Relaxed point defects in CdSb2 (I4122)

Each is one defect in a periodic cell, named by the atoms that it adds and removes. Nearby atoms may have rearranged, and its site needn't be the most stable one. Unless it was free, the lattice is the bulk crystal's, which may come from another functional.

One Sb vacancy (Cd16Sb31, charge +1), relaxed in r2SCAN+rVV10:
47
Lattice="-8.6496 8.6496 0 -8.6496 -8.6496 0 -8.6496 0 10.0822" pbc="T T T"
Cd -17.248 -0.054 0.018
Sb -3.94 -2.113 0.55
Sb -4.723 2.162 0.625
Sb -12.585 -2.214 0.706
Cd -8.591 -4.265 1.23
Cd -8.624 4.339 1.292
Sb -14.91 0.926 1.433
Sb -10.804 -0.316 1.824
Sb -2.133 -0.342 1.88
Sb -6.488 0.352 1.887
Cd -12.931 -4.443 2.564
Cd -13.278 4.991 2.766
Sb -9.064 -2.138 3.124
Sb -16.929 2.128 3.066
Sb -8.29 2.16 3.146
Sb -17.661 -2.151 3.159
Cd -12.973 0.104 3.657
Cd -4.325 0.013 3.772
Sb -15.129 -4.692 4.405
Sb -10.826 -3.932 4.424
Sb -10.793 4.65 4.383
Sb -15.213 3.898 4.475
Cd -17.288 0.032 5.022
Cd -8.709 0.004 5.001
Sb -13.338 -6.486 5.68
Sb -12.678 -2.163 5.668
Sb -13.336 2.163 5.655
Sb -12.576 6.488 5.67
Cd -17.286 -4.35 6.314
Cd -17.365 4.318 6.336
Sb -10.824 -0.395 6.91
Sb -15.127 0.367 6.928
Sb -6.561 0.426 6.863
Sb -19.442 -0.324 6.958
Cd -12.979 4.314 7.565
Cd -12.966 -4.433 7.68
Sb -17.657 -2.173 8.179
Sb -16.936 2.165 8.19
Sb -17.712 6.461 8.213
Sb -16.927 -6.453 8.265
Cd -21.925 -0.665 8.575
Cd -12.929 0.114 8.771
Sb -19.431 -3.983 9.452
Sb -15.138 3.975 9.451
Sb -19.455 4.643 9.519
Sb -14.907 -5.259 9.903
Cd -17.273 -0.012 10.048

One Sb vacancy (Cd16Sb31, charge -1), relaxed in r2SCAN+rVV10:
47
Lattice="-8.6496 8.6496 0 -8.6496 -8.6496 0 -8.6496 0 10.0822" pbc="T T T"
Cd -8.694 -0.07 0.025
Cd -17.082 -0.283 0.132
Sb -3.89 -2.063 0.548
Sb -4.711 2.164 0.628
Sb -12.535 -2.265 0.704
Cd -8.431 -4.046 1.122
Cd -8.696 4.396 1.232
Sb -14.837 0.757 1.479
Sb -10.855 -0.325 1.912
Sb -2.095 -0.322 1.892
Sb -6.482 0.354 1.892
Cd -13.013 -4.405 2.574
Cd -13.253 4.839 2.62
Sb -16.853 2.199 2.954
Sb -8.271 2.201 3.111
Sb -17.598 -2.132 3.174
Sb -9.046 -2.127 3.163
Cd -13.31 -0.204 3.654
Cd -4.293 0.072 3.798
Sb -10.802 -3.967 4.4
Sb -10.799 4.686 4.367
Sb -15.138 -4.693 4.467
Sb -15.166 3.918 4.465
Cd -8.747 0.106 5.001
Cd -17.393 0.192 4.953
Sb -13.289 2.133 5.609
Sb -13.291 -6.453 5.726
Sb -12.618 -2.162 5.668
Sb -12.6 6.488 5.668
Cd -17.402 4.212 6.335
Cd -17.397 -4.514 6.389
Sb -10.8 -0.36 6.935
Sb -15.13 0.369 6.871
Sb -6.515 0.407 6.87
Sb -19.449 -0.362 6.971
Cd -12.944 4.257 7.537
Cd -13.313 -4.116 7.682
Sb -17.597 -2.19 8.165
Sb -16.917 2.121 8.226
Sb -17.695 6.449 8.173
Sb -16.853 -6.527 8.38
Cd -21.904 -0.516 8.717
Cd -13.005 0.084 8.765
Sb -19.391 -4.005 9.441
Sb -15.132 3.972 9.444
Sb -19.505 4.649 9.425
Sb -14.836 -5.086 9.856

One interstitial Cd atom (Cd17Sb32, charge +4), relaxed in r2SCAN+rVV10:
49
Lattice="-8.6496 8.6496 0 -8.6496 -8.6496 0 -8.6496 0 10.0822" pbc="T T T"
Sb -3.927 -2.066 0.545
Sb -4.716 2.125 0.524
Sb -12.765 -2.186 0.667
Sb -13.184 2.218 0.666
Cd -8.852 -4.337 1.076
Cd -8.75 4.271 1.23
Sb -10.764 -0.436 1.654
Sb -6.51 0.357 1.828
Sb -2.183 -0.282 1.94
Cd -13.121 4.56 2.443
Cd -13.067 -4.418 2.462
Sb -14.619 0.807 2.703
Sb -9.026 -2.212 3.081
Sb -8.369 2.117 3.086
Sb -17.044 2.297 3.071
Sb -9.113 6.449 3.085
Cd -4.438 0.102 3.755
Cd -11.538 0.401 4.177
Sb -10.878 -3.973 4.296
Cd -15.084 -1.665 4.273
Sb -15.342 4.271 4.312
Sb -15.195 -4.776 4.39
Sb -10.902 4.649 4.364
Cd -17.739 0.244 4.934
Cd -8.507 -0.114 5.004
Sb -13.626 2.099 5.201
Sb -12.675 6.53 5.524
Sb -13.333 -6.461 5.688
Sb -12.609 -2.247 5.731
Cd -17.411 -4.34 6.239
Cd -17.519 4.27 6.277
Sb -15.208 0.295 6.734
Sb -10.82 -0.352 6.947
Sb -6.485 0.394 6.927
Sb -19.586 -0.38 6.968
Cd -13.038 -4.334 7.648
Cd -13.413 4.859 7.614
Sb -17.043 2.066 8.035
Sb -16.899 -6.41 8.129
Sb -17.77 -2.197 8.108
Sb -17.568 6.502 8.138
Cd -13.16 -0.037 8.701
Cd -21.788 -0.037 8.91
Sb -19.645 -3.953 9.332
Sb -15.264 3.819 9.404
Sb -19.427 4.752 9.39
Sb -15.126 -4.724 9.562
Cd -9.221 0.248 9.818
Cd -17.163 -0.112 9.942

One interstitial Sb atom (Cd16Sb33, charge +1), relaxed in r2SCAN+rVV10:
49
Lattice="-8.6496 8.6496 0 -8.6496 -8.6496 0 -8.6496 0 10.0822" pbc="T T T"
Sb -3.943 -2.109 0.635
Sb -13.282 2.067 0.631
Sb -4.762 2.195 0.558
Sb -12.516 -2.275 0.686
Cd -8.611 -4.316 1.23
Cd -8.938 3.911 1.173
Sb -15.692 -1.994 1.445
Sb -10.72 -0.394 1.813
Sb -2.197 -0.216 1.864
Sb -6.475 0.341 1.852
Cd -12.957 4.331 2.443
Cd -12.919 -4.457 2.525
Sb -14.78 0.521 2.51
Sb -9.028 -2.224 3.139
Sb -8.283 2.079 3.195
Sb -16.964 2.185 3.161
Sb -17.802 -1.837 3.423
Cd -4.307 0.078 3.758
Cd -12.374 0.198 4.035
Sb -10.758 4.665 4.342
Sb -15.141 -4.723 4.39
Sb -10.848 -3.994 4.404
Sb -15.078 3.976 4.391
Cd -8.629 -0.135 5.047
Cd -17.439 0.335 5.282
Sb -12.726 -2.229 5.62
Sb -12.605 6.486 5.588
Sb -13.359 -6.506 5.699
Sb -13.295 2.242 5.783
Cd -17.307 4.254 6.198
Cd -17.269 -4.365 6.3
Sb -10.854 -0.442 6.87
Sb -15.06 0.35 6.919
Sb -6.484 0.312 6.909
Sb -19.53 -0.398 7.033
Cd -13.031 -4.335 7.569
Cd -12.978 4.429 7.574
Sb -17.652 6.423 7.993
Sb -16.949 2.136 8.116
Sb -16.954 -6.555 8.209
Sb -17.651 -2.194 8.155
Cd -12.935 0.025 8.823
Cd -21.777 -0.193 8.89
Sb -19.383 -4.061 9.396
Sb -15.192 4.005 9.367
Sb -19.472 4.766 9.369
Sb -15.108 -4.803 9.494
Cd -17.203 -0.036 10.01
Cd -17.253 8.532 10.021

One interstitial Sb atom (Cd16Sb33, charge +3), relaxed in r2SCAN+rVV10:
49
Lattice="-8.6496 8.6496 0 -8.6496 -8.6496 0 -8.6496 0 10.0822" pbc="T T T"
Cd -8.67 0.096 0.007
Sb -4.718 2.229 0.637
Sb -12.557 -2.187 0.728
Sb -4.071 -2.084 0.697
Sb -13.316 2.356 0.663
Cd -8.812 -4.34 1.347
Cd -8.551 4.361 1.375
Sb -15.047 0.338 1.73
Sb -10.784 -0.292 1.885
Sb -2.16 -0.327 1.894
Sb -6.516 0.471 1.916
Cd -12.904 -4.403 2.582
Cd -12.981 4.474 2.638
Sb -8.992 -2.098 3.146
Sb -16.867 2.124 3.06
Sb -17.674 -2.116 3.177
Sb -8.279 2.244 3.29
Cd -4.396 -0.127 3.703
Cd -12.963 0.136 3.717
Sb -10.773 -3.908 4.424
Sb -15.135 3.94 4.409
Sb -10.778 4.712 4.446
Sb -15.074 -4.578 4.518
Cd -17.2 0.028 4.999
Cd -8.766 0.035 5.055
Sb -13.298 -6.558 5.637
Sb -12.536 -2.014 5.575
Sb -12.7 6.447 5.636
Sb -13.337 2.18 5.687
Cd -17.291 4.337 6.283
Cd -17.338 -4.293 6.375
Sb -19.438 -0.395 6.772
Sb -15.105 0.365 6.943
Sb -6.561 0.43 6.877
Sb -10.799 -0.316 7.022
Cd -13.759 -3.753 7.357
Cd -12.948 4.29 7.59
Sb -16.953 -6.44 8.241
Sb -17.658 -2.082 8.218
Sb -16.874 2.219 8.196
Sb -20.289 2.301 8.246
Sb -17.665 6.475 8.187
Cd -21.983 -0.651 8.635
Cd -12.988 0.058 8.865
Sb -19.434 -3.921 9.435
Sb -15.121 4.069 9.479
Sb -15.229 -4.599 9.561
Sb -19.406 4.813 9.693
Cd -8.699 0.009 10.053

One interstitial Sb atom (Cd16Sb33, charge -1), loosely relaxed in r2SCAN+rVV10:
49
Lattice="-8.6496 8.6496 0 -8.6496 -8.6496 0 -8.6496 0 10.0822" pbc="T T T"
Cd -8.349 8.207 0.062
Sb -4.713 2.301 0.599
Sb -12.511 -2.145 0.654
Sb -3.817 -2.123 0.672
Sb -13.229 2.258 0.655
Cd -8.588 -4.319 1.264
Cd -9.257 3.776 1.314
Sb -7.32 5.748 1.342
Sb -6.457 0.424 1.843
Sb -10.715 -0.297 1.853
Sb -2.015 -0.278 1.91
Sb -15.01 0.536 1.989
Cd -13.266 -4.202 2.533
Cd -12.899 4.41 2.555
Sb -9.047 -2.191 3.136
Sb -16.834 2.271 3.221
Sb -8.324 2.001 3.307
Sb -17.589 -1.83 3.557
Cd -4.237 0.11 3.665
Cd -12.878 0.035 3.761
Sb -10.925 -3.993 4.267
Sb -10.696 4.794 4.436
Sb -15.006 4.055 4.475
Sb -15.236 -4.778 4.571
Cd -8.647 -0.158 5.129
Cd -17.355 0.375 5.309
Sb -12.719 -2.193 5.569
Sb -13.193 2.194 5.635
Sb -12.601 6.585 5.609
Sb -13.391 -6.577 5.707
Cd -17.402 4.263 6.094
Cd -17.386 -4.495 6.492
Sb -10.894 -0.446 6.88
Sb -19.497 -0.316 7.039
Sb -6.468 0.25 7.009
Sb -14.986 0.42 6.959
Cd -12.743 4.366 7.439
Cd -13.059 -4.343 7.473
Sb -17.711 6.378 7.958
Sb -16.87 2.239 8.108
Sb -17.623 -2.121 8.164
Sb -16.944 -6.662 8.361
Cd -21.64 -0.003 8.936
Cd -12.896 0.049 8.926
Sb -14.972 4.073 9.12
Sb -19.532 4.662 9.281
Sb -15.128 -4.731 9.442
Sb -19.362 -3.937 9.467
Cd -17.225 0.056 10.013

One interstitial Sb atom (Cd16Sb33, charge +2, atomic moments summing to 0.5 μB), relaxed in r2SCAN+rVV10:
49
Lattice="-8.6496 8.6496 0 -8.6496 -8.6496 0 -8.6496 0 10.0822" pbc="T T T"
Sb -13.303 2.079 0.624
Sb -4.709 2.197 0.604
Sb -12.527 -2.21 0.662
Sb -3.912 -2.137 0.656
Cd -8.955 3.769 1.123
Sb -15.82 -2.037 1.193
Cd -8.616 -4.293 1.254
Sb -10.742 -0.346 1.855
Sb -2.187 -0.272 1.94
Sb -6.447 0.353 1.867
Sb -14.913 0.488 2.354
Cd -12.936 -4.378 2.529
Cd -12.953 4.298 2.451
Sb -9.023 -2.179 3.143
Sb -8.242 2.086 3.222
Sb -17.009 2.208 3.192
Sb -17.719 -1.916 3.412
Cd -4.369 0.012 3.804
Cd -12.569 0.122 3.977
Sb -10.736 4.618 4.327
Sb -15.117 -4.688 4.402
Sb -10.831 -3.944 4.41
Sb -15.09 3.97 4.388
Cd -8.598 -0.123 5.07
Cd -17.387 0.287 5.268
Sb -12.571 6.442 5.585
Sb -13.319 -6.478 5.679
Sb -12.655 -2.182 5.709
Sb -13.328 2.203 5.746
Cd -17.326 4.19 6.202
Cd -17.264 -4.303 6.292
Sb -10.782 -0.394 6.936
Sb -6.455 0.357 6.915
Sb -19.5 -0.42 6.998
Sb -15.053 0.316 6.956
Cd -13.033 -4.335 7.581
Cd -12.927 4.374 7.554
Sb -17.589 6.407 8.044
Sb -16.953 2.096 8.134
Sb -16.91 -6.483 8.172
Sb -17.653 -2.192 8.192
Cd -21.714 -0.131 8.845
Cd -12.909 0.02 8.862
Sb -15.146 3.949 9.344
Sb -19.401 -4.039 9.437
Sb -19.452 4.751 9.363
Sb -15.102 -4.75 9.512
Cd -8.853 0.097 9.998
Cd -17.21 -0.057 10.061

Cd in place of one Sb atom (Cd17Sb31, charge +1), relaxed in r2SCAN+rVV10:
48
Lattice="-8.6496 8.6496 0 -8.6496 -8.6496 0 -8.6496 0 10.0822" pbc="T T T"
Cd -17.232 0.034 0.001
Sb -3.869 -2.087 0.539
Cd -14.104 2.164 0.631
Sb -4.662 2.162 0.631
Sb -12.521 -2.239 0.723
Cd -8.582 -4.357 1.258
Cd -8.592 4.341 1.285
Sb -10.759 -0.331 1.854
Sb -2.085 -0.338 1.898
Sb -6.444 0.362 1.883
Sb -15.09 0.008 2.01
Cd -12.921 -4.42 2.585
Cd -13.251 4.898 2.655
Sb -8.953 -2.138 3.106
Sb -16.878 2.036 3.076
Sb -8.242 2.171 3.146
Sb -17.653 -2.182 3.186
Cd -12.839 0.025 3.805
Cd -4.287 0.015 3.769
Sb -15.096 -4.677 4.435
Sb -10.715 -3.943 4.391
Sb -15.154 3.854 4.43
Sb -10.851 4.656 4.369
Cd -8.655 0.032 5.009
Cd -17.358 0.019 5.085
Sb -13.284 -6.475 5.669
Sb -12.519 -2.161 5.671
Sb -13.288 2.154 5.671
Sb -12.625 6.489 5.673
Cd -17.363 -4.344 6.257
Cd -17.312 4.288 6.337
Sb -15.095 0.352 6.907
Sb -6.498 0.475 6.912
Sb -10.712 -0.382 6.953
Sb -19.498 -0.328 6.974
Cd -12.834 -4.349 7.537
Cd -12.936 4.311 7.573
Sb -17.65 -2.139 8.154
Sb -16.889 2.153 8.198
Sb -17.599 6.462 8.237
Sb -16.876 -6.36 8.266
Cd -21.897 -0.571 8.69
Cd -12.919 0.094 8.758
Sb -15.088 -4.331 9.332
Sb -19.383 -3.982 9.442
Sb -15.091 3.965 9.461
Sb -19.407 4.656 9.488
Cd -17.244 -0.016 10.06

Cd in place of one Sb atom (Cd17Sb31, charge +3), relaxed in r2SCAN+rVV10:
48
Lattice="-8.6496 8.6496 0 -8.6496 -8.6496 0 -8.6496 0 10.0822" pbc="T T T"
Sb -3.948 -2.055 0.466
Sb -4.695 2.18 0.558
Sb -12.558 -2.206 0.656
Cd -8.478 -4.155 1.138
Cd -8.632 4.207 1.152
Sb -10.858 -0.23 1.755
Sb -6.466 0.397 1.834
Sb -2.197 -0.271 1.863
Cd -14.065 2.255 1.979
Sb -15.479 -0.271 2.254
Cd -12.953 -4.413 2.5
Cd -13.135 5.067 2.745
Sb -9.061 -2.042 3.033
Sb -9.129 6.412 2.971
Sb -17.067 2.168 3.072
Sb -8.272 2.184 3.121
Cd -12.948 -0.098 3.755
Cd -4.373 0.007 3.755
Sb -10.761 -3.907 4.286
Sb -15.107 -4.659 4.37
Sb -15.199 3.939 4.41
Sb -10.75 4.569 4.484
Cd -17.303 -0.023 4.97
Cd -8.644 0.034 4.976
Sb -13.264 -6.44 5.612
Sb -13.297 2.167 5.564
Sb -12.528 6.488 5.62
Sb -12.534 -2.176 5.687
Cd -17.488 4.248 6.326
Cd -17.137 -4.306 6.368
Sb -15.088 0.349 6.818
Sb -6.484 0.489 6.818
Sb -10.71 -0.356 6.896
Sb -19.39 -0.323 6.915
Cd -12.899 4.293 7.519
Cd -12.878 -4.391 7.581
Sb -16.888 2.135 8.114
Sb -17.612 -2.15 8.175
Sb -17.587 6.506 8.195
Sb -16.756 -6.408 8.345
Cd -21.976 -0.77 8.501
Cd -12.899 0.157 8.67
Sb -15.105 3.979 9.346
Sb -19.384 -3.98 9.419
Sb -19.409 4.727 9.429
Sb -14.769 -4.917 9.749
Cd -17.246 0.005 10.03
Cd -17.362 -8.568 10.067

Cd in place of one Sb atom (Cd17Sb31, charge +5), relaxed in r2SCAN+rVV10:
48
Lattice="-8.6496 8.6496 0 -8.6496 -8.6496 0 -8.6496 0 10.0822" pbc="T T T"
Cd -17.158 -0.072 0.011
Cd -8.607 0.073 0.034
Cd -13.388 2.826 0.211
Sb -3.978 -2.058 0.593
Sb -4.732 2.135 0.647
Sb -12.651 -2.286 0.801
Cd -8.741 -4.561 1.226
Cd -8.416 4.342 1.379
Sb -14.724 0.688 1.493
Sb -10.693 -0.5 1.875
Sb -2.079 -0.302 1.89
Sb -6.476 0.335 1.951
Cd -12.857 -4.556 2.622
Cd -13.439 5.17 2.842
Sb -16.726 2.031 3.021
Sb -17.659 -2.166 3.136
Sb -8.887 -2.246 3.123
Sb -8.246 2.13 3.243
Cd -12.979 0.005 3.677
Cd -4.314 0.035 3.81
Sb -10.799 4.65 4.349
Sb -10.685 -4.027 4.387
Sb -15.034 -4.751 4.48
Sb -15.134 3.795 4.555
Cd -17.09 -0.088 4.976
Cd -8.647 -0.016 5.089
Sb -12.495 -2.162 5.555
Sb -13.214 2.088 5.697
Sb -12.587 6.473 5.675
Sb -13.223 -6.503 5.855
Cd -17.323 -4.314 6.225
Cd -17.338 4.244 6.359
Sb -19.411 -0.278 6.78
Sb -10.725 -0.51 7.015
Sb -15.07 0.333 6.962
Sb -15.129 -8.187 7.056
Cd -13.023 4.311 7.545
Cd -13.016 -4.091 7.573
Sb -17.185 -6.475 8.175
Sb -16.962 2.102 8.184
Sb -17.76 6.269 8.346
Sb -17.794 -2.192 8.376
Cd -21.732 -0.677 8.642
Cd -12.82 0.175 8.778
Sb -15.594 -4.123 8.956
Sb -15.139 3.905 9.434
Sb -19.549 -4.112 9.49
Sb -19.571 4.511 9.8

Cd in place of one Sb atom (Cd17Sb31, charge -1), loosely relaxed in r2SCAN+rVV10:
48
Lattice="-8.6496 8.6496 0 -8.6496 -8.6496 0 -8.6496 0 10.0822" pbc="T T T"
Sb -4.67 2.144 0.604
Sb -12.563 -2.246 0.7
Sb -4.012 -2.19 0.712
Cd -13.589 2.199 0.799
Cd -8.497 -4.338 1.182
Cd -8.686 4.361 1.271
Sb -10.796 -0.325 1.811
Sb -2.146 -0.362 1.869
Sb -15.119 0.064 1.866
Sb -6.467 0.375 1.901
Cd -12.718 4.072 2.513
Cd -12.92 -4.423 2.554
Sb -8.98 -2.15 3.052
Sb -16.794 2.112 3.052
Sb -8.285 2.185 3.135
Sb -17.645 -2.117 3.186
Cd -12.856 0.225 3.713
Cd -4.285 0.007 3.769
Sb -15.115 -4.674 4.399
Sb -10.73 -3.948 4.371
Sb -15.071 3.985 4.361
Sb -10.782 4.783 4.533
Cd -8.76 0.016 4.981
Cd -17.494 0.149 5.084
Sb -12.594 -2.131 5.554
Sb -13.343 -6.491 5.657
Sb -13.35 2.199 5.727
Sb -12.647 6.555 5.727
Cd -17.27 -4.294 6.313
Cd -17.2 4.338 6.271
Sb -6.544 0.38 6.847
Sb -10.81 -0.398 6.938
Sb -15.151 0.363 6.902
Sb -19.552 -0.275 7.097
Cd -12.921 -4.283 7.475
Cd -12.987 4.393 7.6
Sb -16.972 -6.482 8.148
Sb -17.681 -2.122 8.18
Sb -16.925 2.177 8.203
Sb -17.714 6.424 8.223
Cd -13.068 -0.139 8.829
Cd -22.019 -0.234 8.94
Sb -15.093 -4.667 9.278
Sb -19.407 -3.986 9.445
Sb -15.126 3.966 9.491
Sb -19.537 4.644 9.508
Cd -8.66 0.01 10.04
Cd -17.224 -0.001 10.061

Cd in place of one Sb atom (Cd17Sb31, charge -3), relaxed in r2SCAN+rVV10:
48
Lattice="-8.6496 8.6496 0 -8.6496 -8.6496 0 -8.6496 0 10.0822" pbc="T T T"
Cd -8.69 -0.004 0.007
Cd -8.523 8.49 0.04
Sb -12.652 -2.115 0.533
Cd -13.063 2.165 0.627
Sb -4.686 2.164 0.629
Sb -4.003 -2.207 0.725
Cd -8.527 -4.172 1.225
Cd -8.693 4.328 1.253
Sb -10.92 -0.249 1.838
Sb -15.101 0.52 1.826
Sb -2.135 -0.379 1.862
Sb -6.479 0.355 1.882
Cd -13.008 -4.215 2.462
Cd -12.781 4.057 2.556
Sb -17.6 -2.14 3.147
Sb -9.13 -2.126 3.117
Sb -8.303 2.155 3.135
Sb -16.932 2.257 3.137
Cd -13.184 -0.086 3.77
Cd -4.281 -0.005 3.767
Sb -15.12 -4.714 4.394
Sb -10.83 -3.984 4.418
Sb -15.104 4.043 4.423
Sb -10.709 4.7 4.458
Cd -8.604 -0.038 5.043
Cd -17.262 0.097 4.975
Sb -13.341 -6.508 5.672
Sb -12.624 -2.162 5.671
Sb -13.337 2.186 5.671
Sb -12.568 6.489 5.674
Cd -17.263 4.358 6.298
Cd -17.271 -4.427 6.37
Sb -19.353 -0.371 6.884
Sb -10.825 -0.341 6.922
Sb -6.454 0.282 6.922
Sb -15.118 0.394 6.95
Cd -13.182 -4.24 7.571
Cd -12.928 4.33 7.577
Sb -16.929 -6.582 8.211
Sb -17.597 -2.185 8.196
Sb -16.951 2.173 8.208
Sb -17.777 6.45 8.225
Cd -21.426 0.268 8.785
Cd -13.002 -0.106 8.878
Sb -15.102 -4.837 9.517
Sb -19.432 -3.943 9.481
Sb -15.128 3.976 9.46
Sb -19.57 4.576 9.504

Cd in place of one Sb atom (Cd17Sb31, charge +2, atomic moments summing to 0.5 μB), loosely relaxed in r2SCAN+rVV10:
48
Lattice="-8.6496 8.6496 0 -8.6496 -8.6496 0 -8.6496 0 10.0822" pbc="T T T"
Sb -3.903 -2.073 0.532
Sb -4.698 2.186 0.585
Sb -12.559 -2.207 0.703
Cd -8.629 -4.329 1.247
Cd -8.617 4.295 1.225
Cd -14.22 2.39 1.336
Sb -10.795 -0.279 1.786
Sb -2.102 -0.328 1.885
Sb -6.451 0.377 1.856
Sb -15.247 -0.109 2.118
Cd -12.946 -4.425 2.544
Cd -13.158 4.926 2.707
Sb -17.673 -2.213 3.119
Sb -9.004 -2.09 3.065
Sb -16.994 2.058 3.107
Sb -8.261 2.166 3.124
Cd -4.294 0.036 3.745
Cd -12.853 0.057 3.755
Sb -10.762 -3.901 4.336
Sb -15.107 -4.688 4.405
Sb -15.18 3.866 4.4
Sb -10.795 4.585 4.411
Cd -8.642 0.027 4.993
Cd -17.255 -0.087 5.073
Sb -12.564 -2.136 5.646
Sb -13.306 2.161 5.642
Sb -12.559 6.485 5.619
Sb -13.274 -6.474 5.652
Cd -17.263 -4.354 6.305
Cd -17.395 4.272 6.3
Sb -10.73 -0.371 6.912
Sb -19.433 -0.342 6.947
Sb -15.081 0.349 6.91
Sb -6.497 0.469 6.871
Cd -12.862 -4.32 7.514
Cd -12.939 4.321 7.531
Sb -17.637 -2.185 8.191
Sb -16.904 2.156 8.151
Sb -17.648 6.455 8.207
Sb -16.871 -6.416 8.287
Cd -21.919 -0.721 8.55
Cd -12.869 0.125 8.75
Sb -15.051 -4.511 9.423
Sb -19.427 -3.994 9.443
Sb -15.121 3.988 9.399
Sb -19.45 4.658 9.472
Cd -17.227 -0.008 10.029
Cd -25.896 0.001 10.065

Sb in place of one Cd atom (Cd15Sb33, charge +3), relaxed in r2SCAN+rVV10:
48
Lattice="-8.6496 8.6496 0 -8.6496 -8.6496 0 -8.6496 0 10.0822" pbc="T T T"
Sb -12.631 -2.176 0.645
Sb -3.962 -2.109 0.612
Sb -13.37 2.114 0.57
Sb -4.641 2.202 0.645
Cd -8.733 -4.329 1.292
Cd -8.585 4.326 1.255
Sb -10.778 -0.371 1.837
Sb -6.466 0.419 1.844
Sb -2.15 -0.322 1.91
Sb -15.117 0.35 1.927
Cd -13.021 4.325 2.443
Cd -12.963 -4.286 2.549
Sb -17.607 -2.146 3.125
Sb -16.983 2.149 3.134
Sb -8.999 -2.138 3.161
Sb -8.254 2.193 3.162
Cd -12.657 0.104 3.871
Cd -4.734 -0.138 3.962
Sb -15.158 3.965 4.346
Sb -10.781 4.649 4.294
Sb -10.81 -3.879 4.45
Sb -15.045 -4.734 4.454
Cd -8.674 0.047 5.021
Cd -17.352 0.038 5.061
Sb -13.403 2.166 5.649
Sb -12.583 6.393 5.635
Sb -12.646 -2.122 5.736
Sb -13.268 -6.502 5.773
Cd -17.187 -3.991 6.136
Cd -17.389 4.013 6.202
Sb -19.481 -0.428 6.911
Sb -15.137 0.327 6.906
Sb -6.488 0.327 6.944
Sb -10.818 -0.282 6.951
Cd -12.974 4.311 7.548
Cd -13.011 -4.271 7.644
Sb -16.975 -6.465 8.136
Sb -17.727 6.443 8.103
Sb -17.697 -2.183 8.234
Sb -16.899 2.133 8.228
Cd -21.621 -0.07 8.798
Cd -13.02 0.042 8.827
Sb -15.093 3.966 9.432
Sb -15.189 -4.71 9.494
Sb -19.481 -3.993 9.458
Sb -19.443 4.701 9.522
Sb -17.299 8.604 10.047
Cd -17.274 -0.014 10.074

One interstitial Cd atom (Cd33Sb64, charge +2), relaxed in r2SCAN+rVV10:
97
Lattice="8.6496 -8.6496 -10.0822 -8.6496 -8.6496 -10.0822 8.6496 8.6496 -10.0822" pbc="T T T"
Sb 9.019 -6.48 -27.093
Cd 8.635 -8.612 -25.184
Sb 4.667 -10.799 -24.564
Sb 3.953 -6.473 -24.564
Cd 8.631 -4.322 -23.948
Sb 6.477 -9.004 -23.294
Cd 4.327 -12.969 -22.667
Cd 4.215 -4.281 -22.715
Cd 12.949 -4.316 -22.683
Sb 8.314 -2.144 -22.053
Sb 8.952 -6.471 -22.005
Cd 4.328 -8.665 -21.39
Sb 6.42 -3.892 -20.865
Sb 2.163 -13.337 -20.795
Sb 2.158 -4.689 -20.764
Sb 10.786 -4.669 -20.762
Cd 0.019 -8.664 -20.159
Cd 17.293 -0.004 -20.162
Cd 8.614 -8.67 -20.137
Sb 13.395 -2.131 -19.552
Sb 4.694 -10.83 -19.521
Sb 3.971 -6.486 -19.528
Sb 4.662 -2.126 -19.521
Cd 0.001 -12.975 -18.906
Cd 8.234 -4.687 -18.886
Cd 0.007 -4.326 -18.869
Sb 2.166 -8.29 -18.267
Sb 6.481 -0.323 -18.302
Sb 2.159 0.358 -18.266
Sb 10.816 0.384 -18.272
Sb 6.481 -9.034 -18.239
Cd 10.821 -2.88 -18.249
Sb 15.148 -0.331 -18.22
Cd 4.305 -4.315 -17.663
Cd 4.313 -12.979 -17.626
Sb -0.36 -10.816 -17.021
Sb 0.371 -6.491 -17.003
Sb -0.328 -2.131 -17.012
Sb 8.234 -2.123 -16.978
Sb 8.997 2.152 -16.986
Sb 9.057 -6.552 -16.937
Cd 4.301 -8.675 -16.371
Cd 4.317 0.005 -16.367
Cd 12.976 0.035 -16.353
Sb -2.167 -12.618 -15.756
Sb 2.18 -4.694 -15.755
Sb 10.827 -4.673 -15.759
Sb 6.485 -4.026 -15.758
Sb 2.158 -13.332 -15.731
Sb -2.099 -3.895 -15.664
Cd 0.009 -8.663 -15.136
Cd 8.679 0.007 -15.073
Sb -3.942 -10.802 -14.496
Sb 4.7 -10.831 -14.486
Sb -4.624 -6.471 -14.529
Sb 3.979 -6.494 -14.503
Sb 4.707 -2.177 -14.51
Sb 3.937 2.16 -14.464
Cd 8.643 4.305 -13.851
Cd 0.102 -4.296 -13.817
Cd 8.652 -4.327 -13.841
Sb -2.144 -8.998 -13.234
Sb 6.494 -9.038 -13.213
Sb 2.167 -8.296 -13.244
Sb 6.493 -0.373 -13.231
Sb 2.124 0.379 -13.184
Sb 10.823 0.363 -13.204
Cd 4.334 -4.337 -12.607
Sb 0.397 -6.484 -11.974
Sb 9.037 -6.499 -11.984
Sb -0.37 -2.158 -11.96
Sb 8.29 -2.168 -11.97
Sb 9.018 2.158 -11.949
Sb 8.273 6.457 -11.935
Cd 4.312 -8.645 -11.369
Cd 4.315 -0.098 -11.378
Cd -4.311 -8.615 -11.35
Sb 2.185 -4.685 -10.696
Sb -2.16 -3.977 -10.704
Sb 6.49 -3.986 -10.715
Sb 6.476 4.612 -10.686
Cd -0.013 -8.611 -10.097
Sb 3.997 -6.489 -9.47
Sb 3.914 2.102 -9.519
Sb -4.692 -6.48 -9.444
Sb 4.703 -2.186 -9.446
Cd -0.004 -4.359 -8.824
Sb 6.497 -0.369 -8.204
Sb 2.154 0.31 -8.188
Cd 4.325 -4.339 -7.556
Cd 4.734 3.937 -7.549
Sb -0.366 -2.199 -6.931
Cd 4.34 -0.025 -6.322
Sb 2.154 -4.686 -5.673
Sb -2.166 -4.001 -5.658
Cd 0.015 -0.112 -4.999
Sb 2.194 0.376 -3.179
